Relaxed structures from a DFT study of Mg on Sc's site at the coherent twin boundary on (111) in Al3Sc (Pm-3m); a mirror twin

They can include metastable forms, forms that only their symmetry keeps from distorting, and reference structures, such as a clean host or a free molecule. Many lattices were held, and may come from another functional. Learned potentials proposed many of the starting structures, and made any amorphous part.

A periodic cell with the fault and a point defect at one site (126 Al, 1 Mg and 41 Sc atoms), relaxed in r2SCAN:
168
Lattice="8.668 -5.0045 0 0 10.0089 0 0 0 32.944" pbc="T T T"
Sc 5.779 -3.336 1.233
Al 1.445 -0.834 1.237
Al 4.334 -0.834 1.237
Al 7.222 -0.833 1.234
Al 0 1.669 1.237
Sc 2.889 1.668 1.246
Al 5.779 1.669 1.237
Al 1.444 4.17 1.237
Al 4.334 4.17 1.237
Al 7.224 4.171 1.234
Sc 0 6.673 1.233
Al 2.889 6.671 1.234
Al 4.337 -2.503 3.596
Al 7.221 -2.504 3.596
Sc -0.001 0 3.603
Al 2.889 -0.004 3.604
Sc 5.779 0 3.603
Al 1.441 2.504 3.604
Al 4.337 2.504 3.604
Al 7.226 2.5 3.596
Al 0 5.007 3.596
Sc 2.889 5.005 3.603
Al 5.778 5.007 3.596
Al 1.442 7.506 3.596
Al 7.227 -4.163 5.951
Al 5.77 -1.669 5.951
Sc 8.65 -1.658 5.961
Al 1.452 0.838 5.967
Al 4.327 0.838 5.967
Al 7.22 0.842 5.951
Al 2.889 3.328 5.967
Sc 5.797 3.347 5.961
Al 1.44 5.831 5.951
Al 4.339 5.831 5.951
Al 0.009 8.34 5.951
Sc 2.889 8.32 5.961
Sc 5.779 -3.336 8.291
Al 1.383 -0.784 8.291
Al 4.396 -0.784 8.291
Al 7.132 -0.781 8.291
Al 0.012 1.59 8.291
Al 5.766 1.59 8.291
Mg 2.889 1.668 8.291
Al 1.519 4.199 8.291
Al 4.26 4.199 8.291
Al 7.315 4.223 8.291
Al 2.889 6.567 8.291
Sc 0 6.673 8.291
Al 7.227 -4.163 10.631
Al 5.77 -1.669 10.631
Sc 8.65 -1.658 10.621
Al 1.452 0.838 10.615
Al 4.327 0.838 10.615
Al 7.22 0.842 10.631
Al 2.889 3.328 10.615
Sc 5.797 3.347 10.621
Al 1.44 5.831 10.631
Al 4.339 5.831 10.631
Al 0.009 8.34 10.631
Sc 2.889 8.32 10.621
Al 4.337 -2.503 12.986
Al 7.221 -2.504 12.986
Sc -0.001 0 12.979
Al 2.889 -0.004 12.978
Sc 5.779 0 12.979
Al 1.441 2.504 12.978
Al 4.337 2.504 12.978
Al 7.226 2.5 12.986
Al 0 5.007 12.986
Sc 2.889 5.005 12.979
Al 5.778 5.007 12.986
Al 1.442 7.506 12.986
Sc 5.779 -3.336 15.349
Al 1.445 -0.834 15.345
Al 4.334 -0.834 15.345
Al 7.222 -0.833 15.347
Al 0 1.669 15.345
Sc 2.889 1.668 15.335
Al 5.779 1.669 15.345
Al 1.444 4.17 15.345
Al 4.334 4.17 15.345
Al 7.224 4.171 15.347
Sc 0 6.673 15.349
Al 2.889 6.671 15.347
Al 7.225 -4.171 17.706
Sc 2.889 -1.669 17.704
Al 5.778 -1.667 17.706
Al 1.444 0.834 17.704
Al 4.334 0.834 17.704
Al 7.222 0.834 17.706
Sc -0.001 3.337 17.704
Al 2.889 3.337 17.704
Sc 5.779 3.337 17.704
Al 1.446 5.838 17.706
Al 4.333 5.838 17.706
Al 0 8.342 17.706
Al 4.333 -2.501 20.066
Al 7.225 -2.502 20.066
Sc 0.001 0 20.073
Al 2.889 -0.002 20.066
Sc 5.778 0 20.073
Al 1.443 2.503 20.066
Al 4.336 2.503 20.066
Al 7.222 2.503 20.066
Al 0 5.003 20.066
Sc 2.889 5.004 20.073
Al 5.778 5.003 20.066
Al 1.446 7.508 20.066
Sc 5.779 -3.336 22.436
Al 1.447 -0.835 22.418
Al 4.332 -0.835 22.418
Al 7.224 -0.834 22.418
Al 0 1.67 22.418
Sc 2.889 1.668 22.433
Al 5.778 1.67 22.418
Al 1.443 4.169 22.418
Al 4.336 4.169 22.418
Al 7.223 4.17 22.418
Sc 0 6.673 22.436
Al 2.889 6.673 22.418
Al 7.299 -4.213 24.763
Sc 8.667 -1.667 24.763
Al 5.778 -1.582 24.763
Al 1.372 0.792 24.763
Al 4.406 0.792 24.763
Al 7.148 0.791 24.763
Sc 5.78 3.337 24.763
Al 2.889 3.42 24.763
Al 1.519 5.795 24.763
Al 4.259 5.795 24.763
Sc 2.889 8.339 24.763
Al 0.001 8.427 24.763
Sc 5.779 -3.336 27.089
Al 1.447 -0.835 27.108
Al 4.332 -0.835 27.108
Al 7.224 -0.834 27.108
Al 0 1.67 27.108
Sc 2.889 1.668 27.092
Al 5.778 1.67 27.108
Al 1.443 4.169 27.108
Al 4.336 4.169 27.108
Al 7.223 4.17 27.108
Sc 0 6.673 27.089
Al 2.889 6.673 27.108
Al 4.333 -2.501 29.46
Al 7.225 -2.502 29.46
Sc 0.001 0 29.452
Al 2.889 -0.002 29.46
Sc 5.778 0 29.452
Al 1.443 2.503 29.46
Al 4.336 2.503 29.46
Al 7.222 2.503 29.46
Al 0 5.003 29.46
Sc 2.889 5.004 29.452
Al 5.778 5.003 29.46
Al 1.446 7.508 29.46
Al 7.225 -4.171 31.82
Sc 2.889 -1.669 31.821
Al 5.778 -1.667 31.82
Al 1.444 0.834 31.822
Al 4.334 0.834 31.822
Al 7.222 0.834 31.82
Sc -0.001 3.337 31.821
Al 2.889 3.337 31.822
Sc 5.779 3.337 31.821
Al 1.446 5.838 31.82
Al 4.333 5.838 31.82
Al 0 8.342 31.82

A periodic cell with the fault and a point defect at one site (126 Al, 1 Mg and 41 Sc atoms), relaxed in r2SCAN:
168
Lattice="8.668 -5.0045 0 0 10.0089 0 0 0 32.944" pbc="T T T"
Sc 5.779 -3.332 1.223
Al 8.666 -3.337 1.231
Al 4.334 -0.832 1.231
Al 7.223 -0.832 1.231
Sc 2.885 1.666 1.223
Al 5.779 1.664 1.238
Al 1.446 4.169 1.231
Al 4.33 4.173 1.238
Al 7.227 4.173 1.238
Sc 0.004 6.67 1.223
Al 2.891 6.672 1.231
Al 1.443 9.174 1.231
Al 7.225 -2.507 3.591
Sc 0.009 0.005 3.6
Al 2.894 0.001 3.591
Sc 5.779 -0.011 3.6
Al 8.663 0.001 3.591
Al 1.448 2.506 3.591
Al 4.33 2.5 3.591
Al 7.228 2.5 3.591
Sc 2.88 5.01 3.6
Al 5.779 5.01 3.591
Al 1.441 7.511 3.591
Al 4.332 7.502 3.591
Al 4.336 0.848 5.947
Al 7.221 0.848 5.947
Al 2.902 3.332 5.947
Mg 5.779 3.336 5.932
Al 8.655 3.332 5.947
Al 4.345 5.83 5.947
Al 7.213 5.83 5.947
Sc 2.889 -1.668 5.967
Al 5.779 -1.666 5.951
Al 1.443 0.833 5.951
Sc 0 3.336 5.967
Al 1.447 5.837 5.951
Al 8.655 -3.427 8.29
Sc 5.779 -3.317 8.302
Al 4.406 -0.777 8.29
Al 7.151 -0.777 8.29
Al 5.779 1.613 8.284
Sc 2.873 1.659 8.302
Al 1.53 4.204 8.29
Al 4.286 4.198 8.284
Al 7.271 4.198 8.284
Al 2.903 6.582 8.29
Sc 0.017 6.663 8.302
Al 1.359 9.209 8.29
Al 7.22 -4.169 10.641
Sc 2.889 -1.668 10.612
Al 5.779 -1.662 10.641
Al 1.439 0.831 10.641
Al 4.332 0.836 10.641
Al 7.226 0.836 10.641
Sc 0 3.336 10.612
Al 2.89 3.333 10.641
Sc 5.779 3.336 10.618
Al 1.45 5.835 10.641
Al 4.337 5.84 10.641
Al -0.001 8.338 10.641
Al 4.337 -2.503 12.988
Al 7.221 -2.503 12.988
Al 2.889 0.003 12.988
Sc 5.779 0.002 12.986
Al 1.447 2.501 12.988
Al 4.333 2.502 12.994
Al 7.224 2.502 12.994
Al 0 5.007 12.988
Sc 2.891 5.004 12.986
Al 5.779 5.006 12.994
Sc 8.666 5.004 12.986
Al 1.443 7.505 12.988
Al 1.443 -0.833 15.35
Al 4.335 -0.833 15.35
Al 7.222 -0.833 15.35
Al 0 1.667 15.35
Al 1.446 4.171 15.35
Al 2.89 6.671 15.35
Sc 5.779 -3.336 15.355
Sc 2.889 1.668 15.355
Al 5.779 1.668 15.35
Al 4.334 4.17 15.35
Al 7.223 4.17 15.35
Sc 0 6.672 15.355
Al 7.224 -4.171 17.71
Sc 2.889 -1.668 17.706
Al 5.779 -1.668 17.711
Al 1.444 0.834 17.711
Al 4.335 0.834 17.71
Al 7.222 0.834 17.71
Sc 0 3.336 17.706
Al 2.889 3.337 17.71
Sc 5.779 3.336 17.708
Al 1.445 5.838 17.711
Al 4.333 5.838 17.71
Al 0 8.342 17.71
Al 4.332 -2.501 20.069
Al 7.225 -2.501 20.069
Sc 0.001 0 20.077
Al 2.889 -0.002 20.069
Sc 5.779 -0.001 20.077
Al 1.443 2.503 20.069
Al 4.336 2.503 20.07
Al 7.222 2.503 20.07
Al 0 5.003 20.069
Sc 2.889 5.005 20.077
Al 5.779 5.003 20.07
Al 1.446 7.508 20.069
Sc 5.779 -3.336 22.438
Al 1.446 -0.835 22.419
Al 4.332 -0.835 22.419
Al 7.225 -0.835 22.419
Al 0 1.67 22.419
Sc 2.889 1.668 22.438
Al 5.779 1.67 22.419
Al 1.443 4.169 22.419
Al 4.336 4.17 22.419
Al 7.222 4.17 22.419
Sc 0 6.673 22.438
Al 2.889 6.674 22.419
Al 7.298 -4.214 24.763
Sc 2.889 -1.668 24.762
Al 5.779 -1.582 24.762
Al 1.37 0.791 24.762
Al 4.409 0.791 24.763
Al 7.149 0.791 24.763
Sc 0 3.336 24.762
Sc 5.779 3.336 24.763
Al 2.89 3.422 24.763
Al 1.519 5.795 24.762
Al 4.26 5.795 24.763
Al 0 8.427 24.763
Sc 5.779 -3.337 27.087
Al 1.446 -0.835 27.106
Al 4.332 -0.835 27.106
Al 7.225 -0.835 27.106
Al 0 1.67 27.106
Sc 2.889 1.668 27.087
Al 5.779 1.671 27.105
Al 1.443 4.169 27.106
Al 4.336 4.169 27.105
Al 7.221 4.169 27.105
Sc 0 6.673 27.087
Al 2.89 6.675 27.106
Sc 0 0 29.447
Sc 5.779 0 29.447
Sc 2.89 5.004 29.447
Al 4.333 -2.502 29.455
Al 7.225 -2.502 29.455
Al 2.89 -0.001 29.455
Al 1.444 2.503 29.455
Al 4.335 2.503 29.457
Al 7.222 2.503 29.457
Al 0 5.003 29.455
Al 5.779 5.003 29.457
Al 1.446 7.508 29.455
Al 7.224 -4.17 31.814
Sc 2.889 -1.668 31.816
Al 5.779 -1.666 31.813
Al 1.443 0.833 31.813
Al 4.335 0.833 31.814
Al 7.223 0.833 31.814
Sc 0 3.336 31.816
Al 2.889 3.337 31.814
Sc 5.779 3.336 31.828
Al 1.446 5.838 31.813
Al 4.333 5.839 31.814
Al 0.001 8.342 31.814

A periodic cell with the fault and a point defect at one site (126 Al, 1 Mg and 41 Sc atoms), relaxed in r2SCAN:
168
Lattice="8.668 -5.0045 0 0 10.0089 0 0 0 32.944" pbc="T T T"
Sc 5.766 -3.329 1.226
Al 1.439 -0.831 1.236
Al 4.332 -0.827 1.23
Al 7.218 -0.839 1.23
Al 0 1.662 1.236
Sc 2.902 1.676 1.226
Al 5.786 1.666 1.23
Al 1.45 4.165 1.23
Al 4.336 4.177 1.23
Al 7.229 4.173 1.236
Sc 0 6.657 1.226
Al 2.882 6.671 1.23
Al 4.336 -2.503 3.591
Al 7.228 -2.511 3.593
Mg 0 0 3.595
Al 2.88 0 3.593
Sc 5.779 0 3.601
Al 1.44 2.494 3.593
Al 4.332 2.501 3.591
Al 7.228 2.511 3.593
Al 0 5.006 3.591
Sc 2.889 5.004 3.601
Al 5.788 5.004 3.593
Al 1.44 7.515 3.593
Al 7.23 -4.174 5.941
Al 5.787 -1.67 5.947
Al 1.438 0.83 5.941
Al 4.328 0.828 5.947
Al 7.221 0.842 5.947
Al 2.881 3.334 5.947
Al 1.447 5.847 5.947
Al 4.34 5.833 5.947
Al 0 8.349 5.941
Sc 2.901 -1.675 5.967
Sc 0 3.349 5.967
Sc 5.767 3.33 5.967
Sc 5.776 -3.335 8.295
Al 1.369 -0.79 8.292
Al 4.405 -0.791 8.293
Al 7.15 -0.794 8.293
Al 0 1.58 8.292
Al 5.78 1.585 8.293
Sc 2.892 1.67 8.295
Al 1.518 4.211 8.293
Al 4.263 4.214 8.293
Al 7.299 4.214 8.292
Al 2.888 6.589 8.293
Sc 0 6.67 8.295
Al 7.221 -4.169 10.641
Sc 2.888 -1.667 10.622
Al 5.779 -1.67 10.639
Al 1.447 0.836 10.641
Al 4.332 0.835 10.639
Al 7.225 0.835 10.639
Sc 0 3.335 10.622
Al 2.889 3.334 10.639
Sc 5.78 3.337 10.622
Al 1.443 5.84 10.639
Al 4.336 5.839 10.639
Al 0 8.338 10.641
Al 4.335 -2.503 12.991
Al 7.222 -2.503 12.991
Sc 0 0 12.986
Al 2.89 0.001 12.991
Sc 5.779 0 12.98
Al 1.446 2.502 12.991
Al 4.333 2.502 12.991
Al 7.224 2.501 12.991
Al 0 5.005 12.991
Sc 2.889 5.004 12.98
Al 5.778 5.006 12.991
Al 1.444 7.506 12.991
Al 1.444 -0.834 15.35
Al 4.336 -0.833 15.349
Al 7.222 -0.833 15.349
Al 0 1.667 15.35
Al 5.779 1.666 15.349
Al 1.446 4.171 15.349
Al 4.332 4.171 15.349
Al 7.224 4.171 15.35
Al 2.889 6.671 15.349
Sc 5.779 -3.336 15.351
Sc 2.889 1.668 15.351
Sc 0 6.673 15.351
Al 7.224 -4.171 17.71
Sc 2.89 -1.668 17.707
Al 5.779 -1.667 17.709
Al 1.444 0.834 17.71
Al 4.335 0.833 17.709
Al 7.222 0.833 17.709
Sc 0 3.337 17.707
Al 2.889 3.338 17.709
Sc 5.778 3.336 17.707
Al 1.446 5.838 17.709
Al 4.333 5.838 17.709
Al 0 8.342 17.71
Al 4.333 -2.501 20.069
Al 7.225 -2.501 20.069
Sc 0 0 20.076
Al 2.889 -0.002 20.069
Sc 5.779 0 20.076
Al 1.443 2.503 20.069
Al 4.335 2.503 20.069
Al 7.222 2.503 20.069
Al 0 5.003 20.069
Sc 2.889 5.004 20.076
Al 5.779 5.003 20.069
Al 1.446 7.508 20.069
Sc 5.779 -3.336 22.438
Al 1.447 -0.835 22.418
Al 4.333 -0.835 22.419
Al 7.225 -0.835 22.419
Al 0 1.67 22.418
Sc 2.889 1.668 22.438
Al 5.779 1.67 22.419
Al 1.443 4.17 22.419
Al 4.335 4.17 22.419
Al 7.221 4.169 22.418
Sc 0 6.672 22.438
Al 2.889 6.674 22.419
Al 7.298 -4.214 24.762
Sc 2.889 -1.668 24.763
Al 5.779 -1.582 24.762
Al 1.37 0.791 24.762
Al 4.409 0.791 24.762
Al 7.148 0.791 24.762
Sc 0 3.336 24.763
Sc 5.779 3.336 24.763
Al 2.889 3.423 24.762
Al 1.52 5.795 24.762
Al 4.259 5.795 24.762
Al 0 8.427 24.762
Sc 5.779 -3.336 27.086
Al 1.445 -0.834 27.106
Al 4.333 -0.834 27.105
Al 7.224 -0.835 27.105
Al 0 1.669 27.106
Sc 2.889 1.668 27.086
Al 5.779 1.67 27.105
Al 1.444 4.169 27.105
Al 4.335 4.17 27.105
Al 7.223 4.17 27.106
Sc 0 6.673 27.086
Al 2.889 6.674 27.105
Sc 5.779 0 29.448
Sc 2.889 5.004 29.448
Al 4.333 -2.502 29.453
Al 7.224 -2.501 29.454
Sc 0 0 29.457
Al 2.89 -0.001 29.454
Al 1.444 2.504 29.454
Al 4.335 2.503 29.453
Al 7.222 2.502 29.454
Al 0 5.003 29.453
Al 5.778 5.003 29.454
Al 1.446 7.507 29.454
Al 7.22 -4.169 31.819
Sc 2.891 -1.669 31.814
Al 5.779 -1.666 31.815
Al 1.448 0.836 31.819
Al 4.335 0.832 31.815
Al 7.221 0.834 31.815
Sc 0 3.338 31.814
Al 2.889 3.338 31.815
Sc 5.777 3.335 31.814
Al 1.447 5.838 31.815
Al 4.333 5.837 31.815
Al 0 8.337 31.819

A periodic cell with the fault and a point defect at one site (126 Al, 1 Mg and 41 Sc atoms), relaxed in r2SCAN:
168
Lattice="8.668 -5.0045 0 0 10.0089 0 0 0 32.944" pbc="T T T"
Sc 5.779 -3.336 1.232
Al 1.449 -0.824 1.237
Al 4.33 -0.824 1.237
Al 7.222 -0.833 1.236
Al 0.01 1.667 1.237
Mg 2.889 1.668 1.239
Al 5.768 1.667 1.237
Al 1.451 4.162 1.237
Al 4.328 4.162 1.237
Al 7.224 4.171 1.236
Sc 0 6.673 1.232
Al 2.889 6.671 1.236
Al 4.34 -2.497 3.599
Al 7.225 -2.51 3.599
Al 2.889 0.004 3.592
Sc 5.793 -0.008 3.607
Al 1.448 2.5 3.592
Al 4.33 2.5 3.592
Al 7.222 2.494 3.599
Al 0.008 5.008 3.599
Sc 2.889 5.021 3.607
Al 5.771 5.008 3.599
Sc 8.654 4.996 3.607
Al 1.438 7.512 3.599
Al 7.221 -4.168 5.95
Al 5.777 -1.671 5.95
Al 1.441 0.832 5.943
Al 4.338 0.832 5.943
Al 7.225 0.837 5.95
Al 2.889 3.34 5.943
Al 1.441 5.839 5.95
Al 4.337 5.839 5.95
Al 0.001 8.338 5.95
Sc 8.666 -1.667 5.972
Sc 5.781 3.338 5.972
Sc 2.889 8.338 5.972
Sc 5.779 -3.336 8.293
Al 1.37 -0.792 8.294
Al 4.409 -0.792 8.294
Al 7.149 -0.791 8.295
Al -0.001 1.582 8.294
Al 5.779 1.582 8.294
Sc 2.889 1.668 8.282
Al 1.519 4.214 8.294
Al 4.26 4.214 8.294
Al 7.297 4.213 8.295
Al 2.889 6.587 8.295
Sc 0 6.673 8.293
Al 7.223 -4.17 10.635
Al 5.778 -1.669 10.635
Sc 8.667 -1.668 10.619
Al 1.446 0.835 10.634
Al 4.332 0.835 10.634
Al 7.224 0.835 10.635
Al 2.889 3.335 10.634
Sc 5.78 3.337 10.619
Al 1.444 5.839 10.635
Al 4.335 5.839 10.635
Al 0 8.34 10.635
Sc 2.889 8.34 10.619
Al 4.335 -2.503 12.987
Al 7.222 -2.503 12.987
Sc 0 0 12.979
Al 2.889 0.001 12.986
Sc 5.778 0 12.979
Al 1.446 2.502 12.986
Al 4.333 2.502 12.986
Al 7.225 2.501 12.987
Al 0 5.006 12.987
Sc 2.889 5.004 12.979
Al 5.778 5.006 12.987
Al 1.443 7.506 12.987
Al 1.444 -0.834 15.347
Al 4.335 -0.834 15.347
Al 7.222 -0.833 15.347
Al 0 1.667 15.347
Sc 2.889 1.668 15.348
Al 5.779 1.667 15.347
Al 1.445 4.171 15.347
Al 4.333 4.171 15.347
Al 7.225 4.171 15.347
Al 2.889 6.671 15.347
Sc 5.779 -3.336 15.35
Sc 0 6.673 15.35
Al 7.225 -4.171 17.707
Sc 2.889 -1.669 17.704
Al 5.779 -1.667 17.707
Al 1.444 0.834 17.707
Al 4.335 0.834 17.707
Al 7.222 0.833 17.707
Sc 0 3.337 17.704
Al 2.889 3.337 17.707
Sc 5.779 3.337 17.704
Al 1.446 5.838 17.707
Al 4.333 5.838 17.707
Al 0 8.342 17.707
Al 4.333 -2.501 20.067
Al 7.225 -2.502 20.067
Sc 0 0 20.073
Al 2.889 -0.002 20.066
Sc 5.779 0 20.073
Al 1.443 2.503 20.066
Al 4.336 2.503 20.066
Al 7.222 2.503 20.067
Al 0 5.003 20.067
Sc 2.889 5.005 20.073
Al 5.778 5.003 20.067
Al 1.446 7.508 20.067
Sc 5.779 -3.336 22.437
Al 1.446 -0.835 22.417
Al 4.333 -0.835 22.417
Al 7.224 -0.835 22.417
Al 0 1.67 22.417
Sc 2.889 1.668 22.436
Al 5.779 1.67 22.417
Al 1.443 4.17 22.417
Al 4.335 4.17 22.417
Al 7.222 4.17 22.417
Sc 0 6.673 22.437
Al 2.889 6.674 22.417
Al 7.299 -4.213 24.761
Sc 8.667 -1.668 24.759
Al 5.778 -1.581 24.761
Al 1.373 0.793 24.763
Al 4.406 0.793 24.763
Al 7.147 0.791 24.761
Sc 5.78 3.337 24.759
Al 2.889 3.419 24.763
Al 1.52 5.794 24.761
Al 4.259 5.794 24.761
Sc 2.889 8.34 24.759
Al 0.001 8.428 24.761
Sc 5.779 -3.336 27.085
Al 1.447 -0.835 27.104
Al 4.331 -0.835 27.104
Al 7.225 -0.835 27.101
Al 0 1.671 27.104
Sc 2.889 1.668 27.104
Al 5.778 1.671 27.104
Al 1.442 4.169 27.104
Al 4.336 4.169 27.104
Al 7.222 4.17 27.101
Sc 0 6.673 27.085
Al 2.889 6.674 27.101
Sc 5.78 -0.001 29.446
Sc 2.889 5.006 29.446
Sc 8.666 5.004 29.446
Al 4.334 -2.5 29.455
Al 7.225 -2.503 29.455
Al 2.889 -0.007 29.465
Al 1.438 2.506 29.465
Al 4.34 2.506 29.465
Al 7.222 2.502 29.455
Al 0.001 5.003 29.455
Al 5.777 5.003 29.455
Al 1.445 7.509 29.455
Al 7.227 -4.164 31.815
Al 5.771 -1.668 31.815
Sc 8.654 -1.66 31.819
Al 1.448 0.836 31.827
Al 4.331 0.836 31.827
Al 7.219 0.841 31.815
Al 2.889 3.333 31.827
Sc 5.793 3.344 31.819
Al 1.441 5.832 31.815
Al 4.338 5.832 31.815
Al 0.008 8.341 31.815
Sc 2.889 8.325 31.819
